Relaxed structures from a DFT study of As on P's site at the Ga core of the Lomer edge dislocation in GaP (F-43m)

They can include metastable forms and reference structures, such as a clean host or a free molecule. Learned potentials proposed many of the starting structures, and made any amorphous part.

The defect in the dipole's cell (AsGa280P279, charge -2), relaxed in r2SCAN:
560
Lattice="19.1433 -19.3605 -1.9294 19.1434 19.3605 1.9258 0 0 15.4207" pbc="T T T"
Ga 19.161 -17.296 -0.003
P 21.181 -15.918 -0.003
P 17.377 -15.842 -0.002
Ga 19.667 -11.758 -0.001
Ga 23.494 -11.808 -0.002
Ga 15.911 -11.668 -0.002
Ga 12.146 -11.512 -0.001
P 25.489 -10.465 -0.001
P 21.602 -10.379 -0.001
P 10.208 -10.255 -0.001
P 14.077 -10.26 -0.001
P 17.823 -10.331 -0.002
Ga 8.294 -6.413 -0.001
Ga 12.122 -6.413 -0.001
Ga 15.878 -6.306 -0.001
Ga 19.606 -6.217 -0.002
Ga 23.469 -6.204 -0.003
Ga 27.393 -6.15 -0.002
Ga 31.312 -6.151 -0.003
P 10.208 -5.16 -0.001
P 6.458 -5.022 -0.001
P 13.959 -5.022 -0.001
P 17.666 -4.839 -0.001
P 21.482 -4.825 -0.002
P 25.373 -4.776 -0.002
P 33.331 -4.776 -0.004
P 29.353 -4.704 -0.003
Ga 8.996 -1.186 -0.001
Ga 11.421 -1.187 -0.001
Ga 5.308 -0.797 0.005
Ga 15.11 -0.797 0.004
Ga 1.455 -0.71 0
Ga 18.963 -0.71 -0.002
Ga 22.854 -0.665 -0.002
Ga 35.851 -0.664 -0.004
Ga 26.781 -0.585 -0.003
Ga 31.92 -0.584 -0.003
P 18.779 -18.643 1.925
Ga 21.395 -14.551 1.925
Ga 17.597 -14.492 1.926
P 23.406 -13.205 1.925
P 19.554 -13.122 1.926
P 15.838 -12.991 1.926
Ga 10.208 -8.965 1.927
Ga 14.07 -8.967 1.926
Ga 17.83 -8.992 1.926
Ga 21.611 -8.99 1.926
Ga 25.487 -9.034 1.926
P 8.274 -7.703 1.927
P 12.143 -7.703 1.926
P 15.95 -7.622 1.926
P 19.697 -7.587 1.926
P 23.541 -7.61 1.926
P 27.415 -7.585 1.926
Ga 10.209 -3.881 1.927
Ga 6.575 -3.713 1.927
Ga 13.843 -3.713 1.926
Ga 17.48 -3.482 1.928
Ga 21.305 -3.447 1.925
Ga 25.25 -3.37 1.926
Ga 33.454 -3.369 1.923
Ga 29.351 -3.254 1.922
P 8.453 -2.429 1.926
P 11.965 -2.428 1.927
P 4.91 -2.133 1.931
P 15.508 -2.133 1.93
P 19.297 -2.062 1.926
P 23.163 -2.032 1.926
P 35.542 -2.031 1.923
P 27.171 -1.927 1.924
P 31.532 -1.927 1.924
Ga 7.852 1.831 1.928
Ga 12.565 1.831 1.928
Ga 3.88 2.014 1.927
Ga 16.539 2.014 1.925
Ga 20.4 2.064 1.926
Ga 24.156 2.129 1.925
Ga 34.546 2.129 1.925
Ga 27.699 2.557 1.927
Ga 31.002 2.557 1.924
P 10.209 2.981 1.94
P 5.987 3.329 1.928
P 14.431 3.329 1.927
P 18.38 3.443 1.927
P 22.183 3.52 1.925
P 25.758 3.769 1.925
P 32.944 3.768 1.924
P 29.351 4.109 1.925
Ga 8.266 7.415 1.931
Ga 12.152 7.416 1.93
Ga 16.067 7.552 1.927
Ga 19.893 7.603 1.926
Ga 23.648 7.693 1.926
Ga 27.413 7.849 1.925
P 10.209 8.871 1.928
P 14.072 8.896 1.929
P 17.957 8.982 1.926
P 21.736 9.031 1.926
P 25.482 9.101 1.925
Ga 19.954 13.144 1.926
Ga 23.683 13.055 1.925
Ga 16.092 13.157 1.926
P 18.079 14.536 1.926
P 21.894 14.521 1.926
Ga 19.162 -17.296 3.853
P 21.182 -15.918 3.852
P 17.377 -15.842 3.854
Ga 19.667 -11.758 3.853
Ga 23.495 -11.809 3.852
Ga 15.911 -11.668 3.853
Ga 12.146 -11.512 3.854
P 25.491 -10.469 3.852
P 21.603 -10.38 3.853
P 10.208 -10.255 3.854
P 14.077 -10.26 3.854
P 17.823 -10.331 3.853
Ga 8.295 -6.413 3.855
Ga 12.122 -6.413 3.854
Ga 15.878 -6.307 3.854
Ga 19.606 -6.217 3.854
Ga 23.468 -6.203 3.853
Ga 27.393 -6.146 3.853
Ga 31.311 -6.147 3.852
P 10.208 -5.16 3.855
P 6.459 -5.022 3.855
P 13.958 -5.022 3.854
P 17.666 -4.84 3.855
P 21.481 -4.824 3.853
P 25.372 -4.775 3.854
P 33.332 -4.774 3.851
P 29.352 -4.696 3.852
Ga 8.997 -1.188 3.854
Ga 11.42 -1.188 3.854
Ga 5.318 -0.789 3.855
Ga 15.1 -0.789 3.854
Ga 1.458 -0.709 3.855
Ga 18.96 -0.709 3.853
Ga 22.852 -0.665 3.854
Ga 35.853 -0.664 3.851
Ga 26.778 -0.586 3.852
Ga 31.922 -0.586 3.852
P 7.423 0.513 3.855
P 12.994 0.513 3.854
P 3.515 0.668 3.856
P 16.902 0.669 3.853
P 20.782 0.717 3.854
P 24.653 0.81 3.853
P 34.05 0.809 3.852
P 28.234 1.284 3.854
P 30.468 1.284 3.851
Ga 10.209 4.446 3.861
Ga 6.152 4.714 3.855
Ga 14.266 4.714 3.854
Ga 18.166 4.809 3.854
Ga 21.962 4.87 3.853
Ga 25.658 5.088 3.853
Ga 33.044 5.087 3.852
Ga 29.351 5.353 3.852
P 8.249 5.963 3.855
P 12.169 5.964 3.855
P 16.155 6.155 3.854
P 20.006 6.24 3.853
P 23.721 6.371 3.853
P 27.42 6.568 3.852
P 31.283 6.568 3.852
Ga 10.209 10.318 3.855
Ga 14.074 10.326 3.857
Ga 17.949 10.371 3.853
Ga 21.731 10.37 3.853
Ga 25.49 10.393 3.853
P 23.611 11.739 3.853
P 12.147 11.775 3.855
P 16.019 11.752 3.854
P 19.863 11.774 3.854
Ga 18.256 15.914 3.854
Ga 22.081 15.879 3.855
P 20.264 17.299 3.854
P 18.779 -18.643 5.78
Ga 21.395 -14.551 5.78
Ga 17.598 -14.491 5.781
P 23.406 -13.205 5.78
P 19.554 -13.121 5.781
P 15.838 -12.991 5.781
Ga 10.208 -8.966 5.782
Ga 14.071 -8.968 5.781
Ga 17.83 -8.992 5.781
Ga 21.611 -8.99 5.781
Ga 25.487 -9.034 5.778
P 8.274 -7.703 5.782
P 12.143 -7.704 5.781
P 15.95 -7.623 5.781
P 19.698 -7.588 5.781
P 23.541 -7.61 5.78
P 27.415 -7.585 5.779
Ga 10.209 -3.88 5.782
Ga 6.575 -3.713 5.782
Ga 13.842 -3.713 5.782
Ga 17.478 -3.479 5.781
Ga 21.304 -3.447 5.781
Ga 25.25 -3.37 5.782
Ga 33.454 -3.369 5.779
Ga 29.351 -3.254 5.783
P 8.452 -2.427 5.782
P 11.965 -2.428 5.782
P 4.914 -2.128 5.782
P 15.503 -2.128 5.781
P 19.296 -2.061 5.781
P 23.162 -2.032 5.782
P 35.543 -2.031 5.779
P 27.17 -1.927 5.78
P 31.533 -1.927 5.78
Ga 7.857 1.831 5.782
Ga 12.56 1.831 5.782
Ga 3.882 2.015 5.783
Ga 16.536 2.016 5.781
Ga 20.399 2.064 5.781
Ga 24.156 2.129 5.78
Ga 34.546 2.129 5.78
Ga 27.699 2.557 5.781
Ga 31.002 2.557 5.778
P 10.209 2.978 5.782
P 5.989 3.329 5.782
P 14.428 3.329 5.781
P 18.379 3.443 5.782
P 22.182 3.52 5.781
P 25.758 3.769 5.781
P 32.944 3.768 5.779
P 29.351 4.109 5.78
Ga 8.27 7.41 5.782
Ga 12.148 7.41 5.782
Ga 16.066 7.551 5.782
Ga 19.892 7.603 5.78
Ga 23.648 7.692 5.781
Ga 27.413 7.849 5.78
P 10.209 8.87 5.782
P 14.07 8.892 5.782
P 17.957 8.982 5.78
P 21.736 9.03 5.781
P 25.482 9.1 5.78
Ga 19.955 13.144 5.782
Ga 23.683 13.054 5.781
Ga 16.093 13.159 5.782
P 18.08 14.537 5.782
P 21.894 14.521 5.782
Ga 19.161 -17.296 7.708
P 21.181 -15.918 7.707
P 17.377 -15.842 7.708
Ga 19.667 -11.758 7.709
Ga 23.494 -11.808 7.707
Ga 15.911 -11.668 7.709
Ga 12.146 -11.512 7.709
P 25.489 -10.465 7.705
P 21.602 -10.379 7.708
P 10.208 -10.255 7.709
P 14.077 -10.26 7.709
P 17.823 -10.331 7.708
Ga 8.295 -6.413 7.709
Ga 12.122 -6.413 7.709
Ga 15.878 -6.307 7.709
Ga 19.606 -6.217 7.708
Ga 23.469 -6.204 7.708
Ga 27.393 -6.15 7.708
Ga 31.312 -6.151 7.707
P 10.208 -5.16 7.709
P 6.459 -5.022 7.71
P 13.958 -5.022 7.709
P 17.667 -4.84 7.707
P 21.482 -4.825 7.708
P 25.373 -4.776 7.709
P 33.331 -4.775 7.706
P 29.353 -4.704 7.708
Ga 8.997 -1.188 7.71
Ga 11.42 -1.188 7.71
Ga 5.317 -0.789 7.709
Ga 15.1 -0.789 7.708
Ga 1.458 -0.709 7.71
Ga 18.96 -0.709 7.708
Ga 22.852 -0.665 7.709
Ga 35.853 -0.664 7.706
Ga 26.781 -0.585 7.707
Ga 31.921 -0.584 7.708
P 7.423 0.513 7.709
P 12.994 0.513 7.709
P 3.515 0.668 7.71
P 16.902 0.668 7.708
P 20.782 0.717 7.709
P 24.654 0.808 7.708
P 34.049 0.808 7.707
P 28.234 1.286 7.709
P 30.468 1.286 7.706
Ga 10.209 4.446 7.703
Ga 6.152 4.714 7.709
Ga 14.265 4.714 7.708
Ga 18.166 4.81 7.709
Ga 21.96 4.871 7.708
Ga 25.658 5.088 7.708
Ga 33.044 5.087 7.707
Ga 29.351 5.352 7.708
P 8.249 5.963 7.709
P 12.169 5.964 7.708
P 16.155 6.156 7.709
P 20.005 6.241 7.708
P 23.721 6.371 7.708
P 27.42 6.568 7.708
P 31.282 6.568 7.707
Ga 10.209 10.318 7.708
Ga 14.074 10.326 7.708
Ga 17.949 10.371 7.708
Ga 21.731 10.369 7.708
Ga 25.49 10.393 7.708
P 23.611 11.738 7.708
P 12.147 11.775 7.708
P 16.019 11.752 7.708
P 19.862 11.773 7.708
Ga 18.257 15.915 7.709
Ga 22.084 15.881 7.708
P 20.265 17.3 7.709
P 18.777 -18.643 9.635
Ga 21.393 -14.551 9.635
Ga 17.597 -14.492 9.636
P 23.404 -13.204 9.634
P 19.553 -13.122 9.636
P 15.837 -12.99 9.636
Ga 10.208 -8.965 9.637
Ga 14.07 -8.967 9.637
Ga 17.83 -8.992 9.636
Ga 21.611 -8.99 9.636
Ga 25.488 -9.037 9.635
P 8.274 -7.703 9.637
P 12.143 -7.703 9.637
P 15.95 -7.622 9.637
P 19.697 -7.587 9.636
P 23.542 -7.611 9.636
P 27.415 -7.586 9.636
Ga 10.209 -3.881 9.636
Ga 6.575 -3.713 9.637
Ga 13.843 -3.713 9.637
Ga 17.48 -3.482 9.634
Ga 21.306 -3.447 9.635
Ga 25.25 -3.371 9.636
Ga 33.453 -3.37 9.634
Ga 29.351 -3.254 9.632
P 8.453 -2.429 9.637
P 11.965 -2.428 9.637
P 4.91 -2.133 9.634
P 15.508 -2.133 9.632
P 19.298 -2.062 9.636
P 23.163 -2.033 9.636
P 35.542 -2.031 9.634
P 27.171 -1.927 9.635
P 31.532 -1.927 9.635
Ga 7.853 1.831 9.636
Ga 12.565 1.831 9.636
Ga 3.88 2.014 9.638
Ga 16.539 2.014 9.636
Ga 20.4 2.064 9.637
Ga 24.156 2.129 9.636
Ga 34.546 2.129 9.635
Ga 27.699 2.557 9.637
Ga 31.002 2.557 9.634
P 10.209 2.981 9.624
P 5.987 3.329 9.636
P 14.431 3.329 9.635
P 18.38 3.443 9.637
P 22.183 3.52 9.635
P 25.758 3.769 9.636
P 32.944 3.769 9.635
P 29.351 4.109 9.635
Ga 8.266 7.415 9.633
Ga 12.152 7.416 9.633
Ga 16.067 7.552 9.636
Ga 19.893 7.603 9.636
Ga 23.648 7.693 9.636
Ga 27.413 7.849 9.635
P 10.209 8.871 9.636
P 14.072 8.896 9.635
P 17.957 8.982 9.636
P 21.737 9.03 9.636
P 25.482 9.101 9.636
Ga 19.954 13.144 9.636
Ga 23.683 13.054 9.635
Ga 16.092 13.157 9.636
P 18.079 14.536 9.636
P 21.894 14.521 9.635
Ga 10.208 4.475 11.524
Ga 19.156 -17.297 11.563
P 21.173 -15.917 11.563
P 17.374 -15.842 11.564
Ga 19.667 -11.758 11.564
Ga 23.494 -11.81 11.563
Ga 15.911 -11.668 11.564
Ga 12.146 -11.512 11.564
P 25.492 -10.47 11.562
P 21.603 -10.38 11.564
P 10.208 -10.255 11.565
P 14.077 -10.26 11.564
P 17.823 -10.331 11.564
Ga 8.294 -6.413 11.565
Ga 12.122 -6.413 11.564
Ga 15.878 -6.306 11.564
Ga 19.606 -6.217 11.563
Ga 23.469 -6.204 11.563
Ga 27.393 -6.147 11.563
Ga 31.311 -6.148 11.562
P 10.208 -5.16 11.565
P 6.458 -5.022 11.565
P 13.959 -5.022 11.565
P 17.666 -4.839 11.563
P 21.482 -4.825 11.563
P 25.373 -4.775 11.564
P 33.331 -4.775 11.562
P 29.352 -4.697 11.563
Ga 8.996 -1.187 11.564
Ga 11.421 -1.187 11.565
Ga 5.308 -0.797 11.56
Ga 15.11 -0.797 11.558
Ga 1.455 -0.709 11.565
Ga 18.963 -0.71 11.563
Ga 22.854 -0.665 11.564
Ga 35.851 -0.664 11.561
Ga 26.779 -0.587 11.563
Ga 31.922 -0.586 11.563
P 7.405 0.5 11.555
P 13.013 0.499 11.554
P 3.51 0.667 11.565
P 16.907 0.667 11.563
P 20.785 0.716 11.564
P 24.655 0.81 11.563
P 34.049 0.809 11.562
P 28.234 1.284 11.564
P 30.468 1.284 11.561
Ga 6.149 4.712 11.563
Ga 14.268 4.712 11.562
Ga 18.167 4.809 11.564
Ga 21.963 4.869 11.563
Ga 25.659 5.088 11.563
Ga 33.044 5.088 11.562
Ga 29.351 5.353 11.563
P 8.243 5.971 11.558
P 12.174 5.971 11.557
P 16.156 6.156 11.564
P 20.007 6.24 11.563
P 23.722 6.371 11.563
P 27.42 6.568 11.563
P 31.282 6.568 11.563
Ga 10.209 10.317 11.564
Ga 14.073 10.324 11.565
Ga 17.949 10.371 11.564
Ga 21.73 10.37 11.564
Ga 25.489 10.393 11.563
P 23.61 11.739 11.563
P 12.146 11.774 11.565
P 16.018 11.751 11.564
P 19.862 11.774 11.564
Ga 18.256 15.914 11.564
Ga 22.081 15.879 11.562
P 20.264 17.299 11.564
P 18.777 -18.643 13.491
Ga 21.393 -14.551 13.491
Ga 17.597 -14.491 13.492
P 23.404 -13.204 13.491
P 19.553 -13.121 13.492
P 15.837 -12.99 13.491
Ga 10.208 -8.965 13.492
Ga 14.071 -8.967 13.492
Ga 17.83 -8.992 13.491
Ga 21.611 -8.99 13.491
Ga 25.488 -9.036 13.49
P 8.274 -7.703 13.492
P 12.143 -7.703 13.492
P 15.95 -7.622 13.492
P 19.697 -7.587 13.491
P 23.542 -7.611 13.491
P 27.415 -7.586 13.49
Ga 10.208 -3.88 13.492
Ga 6.574 -3.712 13.492
Ga 13.843 -3.712 13.492
Ga 17.48 -3.481 13.491
Ga 21.306 -3.447 13.491
Ga 25.25 -3.371 13.492
Ga 33.453 -3.37 13.489
Ga 29.351 -3.255 13.493
P 8.452 -2.427 13.492
P 11.965 -2.428 13.492
P 4.91 -2.13 13.493
P 15.507 -2.131 13.492
P 19.298 -2.062 13.491
P 23.163 -2.033 13.492
P 35.541 -2.031 13.489
P 27.171 -1.927 13.491
P 31.532 -1.927 13.491
Ga 7.798 1.8 13.492
Ga 12.624 1.796 13.492
Ga 3.869 2.015 13.493
Ga 16.549 2.015 13.491
Ga 20.405 2.064 13.492
Ga 24.159 2.128 13.49
Ga 34.544 2.128 13.49
Ga 27.7 2.558 13.491
Ga 31.002 2.557 13.488
As 10.209 2.943 13.492
P 5.968 3.329 13.493
P 14.449 3.33 13.492
P 18.388 3.444 13.492
P 22.186 3.52 13.492
P 25.759 3.769 13.491
P 32.943 3.769 13.49
P 29.351 4.109 13.49
Ga 8.271 7.409 13.492
Ga 12.146 7.41 13.492
Ga 16.066 7.551 13.492
Ga 19.893 7.603 13.491
Ga 23.648 7.693 13.491
Ga 27.413 7.849 13.491
P 10.209 8.871 13.492
P 14.069 8.89 13.493
P 17.957 8.982 13.491
P 21.736 9.03 13.491
P 25.482 9.101 13.491
Ga 19.954 13.144 13.491
Ga 23.683 13.055 13.491
Ga 16.092 13.157 13.492
P 18.079 14.536 13.492
P 21.894 14.521 13.491
P 7.405 0.5 15.43
P 13.012 0.499 15.43
P 3.51 0.666 15.421
P 16.907 0.667 15.419
P 20.785 0.717 15.42
P 24.656 0.808 15.418
P 34.048 0.808 15.418
P 28.234 1.286 15.419
P 30.468 1.286 15.416
Ga 6.149 4.712 15.422
Ga 14.268 4.712 15.421
Ga 18.167 4.81 15.42
Ga 21.961 4.871 15.418
Ga 25.658 5.088 15.419
Ga 33.044 5.088 15.417
Ga 29.351 5.352 15.418
P 8.243 5.971 15.427
P 12.174 5.971 15.426
P 16.156 6.156 15.42
P 20.006 6.241 15.419
P 23.721 6.371 15.419
P 27.42 6.568 15.418
P 31.282 6.568 15.418
Ga 10.209 10.317 15.421
Ga 14.073 10.324 15.419
Ga 17.949 10.371 15.419
Ga 21.73 10.369 15.419
Ga 25.489 10.393 15.418
P 23.61 11.739 15.418
P 12.146 11.774 15.419
P 16.018 11.75 15.419
P 19.862 11.774 15.419
Ga 18.256 15.914 15.419
Ga 22.082 15.88 15.419
P 20.263 17.299 15.419
Ga 10.208 4.475 15.461
